Relaxed point defects in CdBeS2 (I-42d)

Each is one defect in a periodic cell, named by the atoms that it adds and removes. Nearby atoms may have rearranged, and its site needn't be the most stable one. Unless it was free, the lattice is the bulk crystal's, which may come from another functional.

Be in place of one S atom (Be13Cd12S23, charge +1, atomic moments summing to 0.5 μB), relaxed in r2SCAN:
48
Lattice="2.7351 -8.2052 -5.0925 2.7351 8.2052 -5.0925 8.2052 -2.7351 5.0925" pbc="T T T"
Cd 5.408 -2.771 -7.767
Be 8.108 -0.218 -7.623
S 4.186 1.022 -6.495
S 4.013 -4.411 -6.415
S 6.771 -1.109 -6.363
Be 5.374 -5.267 -5.153
Cd 8.328 -2.696 -5.191
Be 5.4 -0.002 -5.129
Be 5.408 5.369 -5.136
Cd 2.904 -8.227 -4.954
Be 11.287 -0.232 -4.83
Cd 8.077 2.768 -4.823
S 11.886 -4.136 -3.879
S 6.46 -4.022 -3.855
S 9.929 -1.364 -3.803
S 4.389 -1.321 -3.814
S 6.397 1.299 -3.757
S 4.419 4.031 -3.848
Cd 3.089 -6.074 -3.278
Cd 8.355 -5.448 -2.614
Be 5.293 -5.259 -2.614
Cd 8.185 5.418 -2.559
Be 10.975 -2.778 -2.543
Be 5.425 -2.621 -2.531
Cd 2.652 0.01 -2.524
Cd 8.183 -0.014 -2.516
Be 5.36 2.69 -2.511
Be 10.949 2.655 -2.526
S 6.368 -6.816 -1.698
S 4.145 -3.858 -1.393
S 9.516 -9.255 -1.332
S 9.56 -3.738 -1.272
S 1.365 -1.78 -1.283
S 6.806 -1.713 -1.257
S 9.566 1.681 -1.281
S 6.792 3.692 -1.303
S 3.956 1.73 -1.178
Cd 10.985 -0.089 -0.119
Cd 10.9 -5.46 0.04
Be 8.18 -2.747 -0.002
Cd 5.381 -0.017 -0.009
Be 8.186 2.69 -0.028
S 3.665 -1.42 1.235
S 9.211 -1.367 1.233
S 7.159 1.298 1.206
S 9.324 -6.93 1.333
S 7.214 -4.15 1.283
Be 8.168 -0.038 2.511

Be in place of one S atom (Be13Cd12S23, charge -1, atomic moments summing to 0.5 μB), relaxed in r2SCAN:
48
Lattice="2.7351 -8.2052 -5.0925 2.7351 8.2052 -5.0925 8.2052 -2.7351 5.0925" pbc="T T T"
Cd 5.448 -2.63 -7.703
Be 8.15 0.095 -7.195
S 4.099 -4.396 -6.416
S 4.158 0.988 -6.375
S 6.825 -1.11 -6.17
Be 5.485 -5.47 -5.245
Cd 2.815 2.759 -5.202
Cd 2.906 -7.893 -5.097
Cd 2.681 -2.817 -4.97
Be 5.401 -0.041 -5.017
Be 11.026 0.01 -4.973
Cd 8.211 -2.827 -4.936
Be 4.978 -7.376 -4.098
S 11.98 -4.025 -3.914
S 4.447 4.179 -3.852
S 6.41 -4.173 -3.782
S 9.938 -1.396 -3.765
S 6.481 1.371 -3.814
S 4.381 -1.365 -3.746
Cd 3.523 -6.252 -2.581
Be 5.493 2.801 -2.625
Cd 8.152 -5.495 -2.484
Be 5.392 -2.762 -2.51
Be 10.981 -2.776 -2.529
Cd 2.635 0.046 -2.488
Cd 8.193 -0.015 -2.543
S 9.511 -9.132 -1.377
S 1.264 -1.736 -1.351
S 4.148 1.789 -1.384
S 6.846 3.848 -1.351
S 4.021 -3.777 -1.293
S 6.797 -1.723 -1.257
S 9.54 1.722 -1.305
S 9.584 -3.784 -1.248
S 6.894 -7.16 -1.044
Be 2.615 -2.698 -0.125
Cd 5.424 -5.386 0.032
Be 8.212 -2.727 -0.007
Cd 5.453 0.058 -0.039
Be 8.22 2.808 -0.045
S 9.226 -1.296 1.211
S 3.416 -0.966 1.185
S 7.155 1.451 1.224
S 7.182 -4.071 1.273
S 9.337 -6.988 1.436
Be 8.224 -5.553 2.481
Cd 5.452 -2.625 2.505
Be 8.194 0.072 2.484

Be in place of one S atom (Be13Cd12S23, charge -3, atomic moments summing to 0.5 μB), relaxed in r2SCAN:
48
Lattice="2.7351 -8.2052 -5.0925 2.7351 8.2052 -5.0925 8.2052 -2.7351 5.0925" pbc="T T T"
Cd 5.466 0.159 -9.888
Cd 5.55 -2.723 -7.772
Be 8.263 -0.091 -7.645
S 4.062 -4.312 -6.462
S 6.86 -1.062 -6.371
S 4.14 0.968 -6.369
Be 5.625 -5.339 -5.372
Cd 8.295 -2.748 -5.136
Be 5.451 -0.075 -5.059
Be 10.978 -0.027 -5.065
Cd 2.762 2.602 -5.06
Cd 2.805 -2.699 -4.865
Be 4.743 -6.964 -4.172
S 4.503 4.069 -3.968
S 11.902 -4.15 -3.853
S 6.545 -4.04 -3.875
S 6.606 1.34 -3.903
S 9.93 -1.385 -3.768
S 4.453 -1.267 -3.687
Cd 3.117 -5.849 -2.826
Be 5.648 2.81 -2.743
Be 5.509 -2.666 -2.551
Be 10.989 2.564 -2.558
Be 10.962 -2.776 -2.513
Cd 8.198 -5.381 -2.448
Cd 8.095 -0.103 -2.427
Cd 2.049 0.552 -1.571
S 4.241 1.939 -1.614
S 4.128 -3.838 -1.412
S 6.952 3.799 -1.381
S 9.529 -9.187 -1.328
S 1.343 -1.905 -1.346
S 9.553 1.607 -1.256
S 6.886 -7.246 -1.233
S 9.626 -3.755 -1.191
S 6.764 -1.733 -1.137
Be 2.749 -2.828 -0.177
Cd 5.498 -5.462 -0.11
Be 8.154 2.687 -0.053
Be 8.183 -2.734 0
Cd 4.461 0.731 0.588
S 7.265 -4.226 1.232
S 7.006 1.383 1.181
S 9.305 -6.982 1.314
S 3.74 -1.605 1.28
S 9.158 -1.341 1.317
Cd 5.641 -2.73 2.417
Be 8.09 0.089 2.469

One interstitial Be atom (Be25Cd24S48, charge +2), relaxed in r2SCAN:
97
Lattice="8.2052 8.2052 5.0925 8.2052 -8.2052 -5.0925 -5.4702 5.4702 -10.1849" pbc="T T T"
S 4.489 -1.325 -13.948
Cd 2.732 0.046 -12.704
S -1.389 1.711 -11.457
S 4.146 -3.721 -11.387
S 4.124 1.715 -11.433
Cd 0.008 0.016 -10.172
Cd 5.466 -0.008 -10.158
Be 2.738 2.725 -10.185
Be 8.179 2.696 -10.199
Be -2.706 2.766 -10.216
Cd 0.017 5.443 -10.195
Cd 5.461 5.454 -10.179
Cd 5.494 -5.487 -10.126
Be 2.744 -2.721 -10.134
S 9.462 3.965 -9.025
S 3.754 -1.36 -8.882
S 1.72 1.367 -8.91
S 7.211 1.359 -8.906
S -1.736 4.103 -8.919
S 3.757 4.08 -8.916
S 1.739 6.828 -8.925
S 7.235 6.787 -8.926
Cd 0.003 2.736 -7.661
Be 2.74 5.434 -7.664
Cd -0.047 8.092 -7.725
Cd 5.506 8.194 -7.679
Cd 5.463 -2.745 -7.62
Be 2.736 0.012 -7.63
Be 8.186 -0.015 -7.62
Cd 5.472 2.721 -7.639
Be -2.723 5.465 -7.624
Be 8.203 5.547 -7.552
Cd 10.936 2.718 -7.261
S 6.802 -6.451 -6.41
S 1.352 -1.001 -6.378
S 4.105 1.019 -6.358
S 6.884 4.428 -6.376
S 1.359 4.457 -6.379
S 4.159 6.433 -6.432
S 9.6 6.494 -6.351
S 1.439 9.898 -6.366
S 6.825 -1.028 -6.349
S 9.521 0.964 -6.285
S -1.369 6.476 -6.339
Cd 8.25 -7.968 -5.114
Be 5.468 -5.457 -5.088
Cd 2.727 -2.718 -5.13
Cd 8.2 -2.732 -5.073
Be 5.459 -0.006 -5.084
Cd 2.732 2.748 -5.126
Be -0.003 5.447 -5.087
Be 5.484 5.441 -5.105
Cd 2.721 7.957 -5.123
Be 2.743 10.939 -5.053
Be 10.928 -0.026 -5.04
Cd 8.174 2.721 -5.011
S 4.216 9.713 -3.95
S 6.476 -4.102 -3.81
S 4.424 -1.377 -3.805
S 9.933 -1.396 -3.788
S 6.467 1.34 -3.786
S 0.997 1.38 -3.834
S 11.951 1.359 -3.81
S -1.011 4.108 -3.806
S 4.461 4.089 -3.832
S 9.922 4.102 -3.806
S 0.994 6.797 -3.782
S 6.448 6.866 -3.843
Cd 2.797 0.123 -2.635
Cd 8.196 5.491 -2.563
Be 5.462 -2.738 -2.536
Be 10.953 -2.743 -2.513
Cd 8.208 -0.019 -2.533
Cd 13.664 -0.013 -2.548
Be 5.474 2.732 -2.54
Be 10.937 2.731 -2.53
Be 0.008 2.757 -2.548
Cd 2.734 5.415 -2.54
Be 5.496 8.094 -2.455
S 6.837 -1.738 -1.273
S 12.333 -1.728 -1.254
S 9.578 1.701 -1.269
S 12.299 3.745 -1.26
S 6.846 3.756 -1.292
S 4.066 7.18 -1.278
S 6.805 9.232 -1.302
S 4.118 1.731 -1.233
S 1.367 3.74 -1.242
Be 8.211 2.733 -0.026
Be 2.753 2.757 0.025
Cd 5.47 5.459 -0.032
Be 8.198 8.21 -0.027
S 9.242 4.089 1.249
S 7.172 6.846 1.24
S 3.787 4.118 1.297
Be 8.208 5.468 2.414
S 9.508 6.514 3.811

One Cd vacancy (Be24Cd23S48, charge -2), relaxed in r2SCAN:
95
Lattice="8.2052 8.2052 5.0925 8.2052 -8.2052 -5.0925 -5.4702 5.4702 -10.1849" pbc="T T T"
Cd 2.772 -0.143 -12.927
S 4.121 -3.75 -11.474
S -1.351 1.714 -11.46
S 4.063 1.686 -11.524
Be 2.748 -2.736 -10.214
Cd 0.032 -0.014 -10.234
Cd 5.454 0.006 -10.24
Be 2.749 2.718 -10.214
Be 8.208 2.774 -10.142
S 9.216 4.18 -9.03
S -3.736 6.749 -9.037
S 3.764 -1.367 -8.92
S 7.168 1.344 -8.917
S 1.73 1.364 -8.917
S -1.705 4.086 -8.924
S 3.764 4.101 -8.932
S 1.716 6.829 -8.923
S 7.184 6.858 -8.923
Cd 10.918 2.881 -7.821
Be 8.234 5.422 -7.711
Be -2.753 5.514 -7.706
Cd 5.477 8.218 -7.655
Cd 5.483 -2.738 -7.641
Be 2.746 -0.002 -7.641
Be 8.215 0.011 -7.629
Cd 0.002 2.729 -7.647
Cd 5.482 2.735 -7.648
Be 2.743 5.467 -7.648
Cd -0.008 8.208 -7.633
S 1.378 -1.013 -6.36
S 4.109 1.024 -6.364
S 9.627 1.052 -6.417
S 1.384 4.448 -6.364
S 6.835 4.456 -6.376
S -1.357 6.482 -6.375
S 4.101 6.495 -6.367
S 9.584 6.467 -6.397
S 1.352 9.914 -6.356
S 6.842 -1.014 -6.349
S 6.924 -6.472 -6.243
Cd 8.238 2.733 -5.152
Be 5.513 -5.464 -5.138
Cd 8.206 -2.756 -5.083
Be 0.009 0.003 -5.067
Be 5.46 -0.003 -5.07
Be 10.962 0.034 -5.094
Cd 2.729 2.718 -5.059
Cd 13.656 2.734 -5.079
Be 0.003 5.474 -5.095
Be 5.478 5.475 -5.103
Cd 2.745 8.234 -5.085
Be 5.434 10.943 -5.137
Cd 2.745 -2.713 -5.04
S 6.484 -4.088 -3.808
S 9.926 -1.351 -3.837
S 4.422 -1.315 -3.763
S 12.003 1.337 -3.77
S 1.009 1.371 -3.789
S 6.51 1.388 -3.838
S -1.011 4.111 -3.823
S 4.462 4.112 -3.827
S 9.934 4.098 -3.834
S 1.028 6.842 -3.818
S 6.503 6.841 -3.825
S 4.466 9.567 -3.803
Be 5.468 -2.721 -2.552
Be 10.936 -2.734 -2.554
Cd 8.212 0.004 -2.554
Be 5.48 2.739 -2.554
Be 10.961 2.733 -2.553
Cd 8.224 5.468 -2.551
Be -0.049 2.718 -2.48
Cd 2.741 5.478 -2.529
Be 5.482 8.211 -2.543
Cd 2.593 -0.036 -2.36
Cd 13.823 0.042 -2.365
S 6.846 -1.707 -1.276
S 12.305 -1.724 -1.293
S 4.116 1.726 -1.301
S 9.579 1.717 -1.277
S 1.387 3.761 -1.266
S 6.844 3.76 -1.273
S 12.29 3.783 -1.269
S 4.118 7.195 -1.269
S 6.847 9.221 -1.259
Cd 5.444 0.006 -0.015
Cd 10.976 -0.002 -0.013
Be 2.737 2.691 0.034
Be 8.213 2.737 0.001
Cd 5.491 5.497 0.043
S 3.76 4.115 1.267
S 9.217 4.101 1.278
S 7.213 6.844 1.302
Be 8.256 5.492 2.616
S 9.491 6.476 3.941

One Be vacancy (Be23Cd24S48, charge -2), relaxed in r2SCAN:
95
Lattice="8.2052 8.2052 5.0925 8.2052 -8.2052 -5.0925 -5.4702 5.4702 -10.1849" pbc="T T T"
Cd 2.691 -0.1 -12.67
S 4.153 -3.714 -11.511
S -1.37 1.707 -11.465
S 4.087 1.693 -11.475
Cd 5.408 -5.406 -10.244
Be 2.725 2.704 -10.19
Be 8.195 2.734 -10.183
Cd 5.437 5.412 -10.179
Cd 5.399 -0.048 -10.114
Cd 10.93 5.465 -10.146
S -1.669 4.093 -8.975
S 7.125 6.835 -8.966
S 7.159 -4.091 -8.894
S 3.7 -1.309 -8.861
S 1.703 1.361 -8.915
S 7.181 1.36 -8.924
S 3.729 4.067 -8.886
S 9.186 4.102 -8.919
S -3.733 6.831 -8.923
S 1.702 6.834 -8.894
Cd 5.377 -2.688 -7.691
Cd -0.014 2.714 -7.651
Be -2.721 5.394 -7.66
Be 8.176 5.542 -7.65
Be 2.795 0.021 -7.62
Be 8.198 0.017 -7.622
Cd 5.483 2.718 -7.614
Cd 10.972 2.819 -7.586
Be 2.721 5.457 -7.625
Cd -0.029 8.197 -7.622
Cd 5.463 8.203 -7.643
S 6.828 -6.491 -6.353
S 1.36 -0.988 -6.351
S 6.83 -1.011 -6.36
S 9.575 1.038 -6.376
S 1.341 4.448 -6.356
S 6.826 4.453 -6.363
S 9.506 6.443 -6.406
S -1.38 6.489 -6.364
S 4.093 6.484 -6.36
S 1.361 9.919 -6.368
S 4.092 1.068 -6.298
Cd 8.242 8.146 -5.159
Cd 8.168 -2.743 -5.092
Be 5.471 0.011 -5.083
Be 10.932 0.017 -5.096
Cd 2.715 2.766 -5.05
Be -0.032 5.474 -5.085
Be 5.483 5.474 -5.084
Cd 2.736 8.215 -5.079
Be 5.477 10.926 -5.105
Cd 8.255 2.785 -5.029
S 6.48 -4.122 -3.818
S 4.445 -1.374 -3.825
S 9.913 -1.376 -3.835
S 0.997 1.374 -3.802
S 6.481 1.38 -3.819
S 11.947 1.363 -3.815
S 9.951 4.045 -3.772
S 4.454 4.122 -3.795
S 1.005 6.844 -3.814
S 6.499 6.834 -3.805
S 4.452 9.575 -3.823
Be 5.462 -2.755 -2.561
Be 10.918 -2.755 -2.552
Cd 2.724 -0.011 -2.553
Cd 8.197 0.004 -2.57
Cd 8.287 5.443 -2.607
Be 5.479 8.209 -2.555
Cd 13.657 0.012 -2.548
Be -0.033 2.746 -2.543
Be 5.478 2.741 -2.535
Be 10.855 2.714 -2.53
Cd 2.72 5.485 -2.535
S 6.844 -1.735 -1.298
S 12.296 -1.736 -1.29
S 4.095 1.718 -1.285
S 12.291 3.737 -1.279
S 1.355 3.755 -1.276
S 6.838 3.758 -1.266
S 4.1 7.197 -1.274
S 6.822 9.225 -1.255
S 9.542 1.666 -1.222
Cd 5.497 0.004 -0.041
Be 2.721 2.726 -0.004
Be 8.186 2.727 0.01
Be 13.646 2.744 -0.008
Cd 5.476 5.475 -0.016
Cd 10.931 5.47 -0.038
Be 8.196 8.208 0.001
S 3.749 4.101 1.258
S 9.211 4.106 1.272
S 7.179 6.84 1.281
Be 8.198 5.47 2.547
S 9.561 6.484 3.823
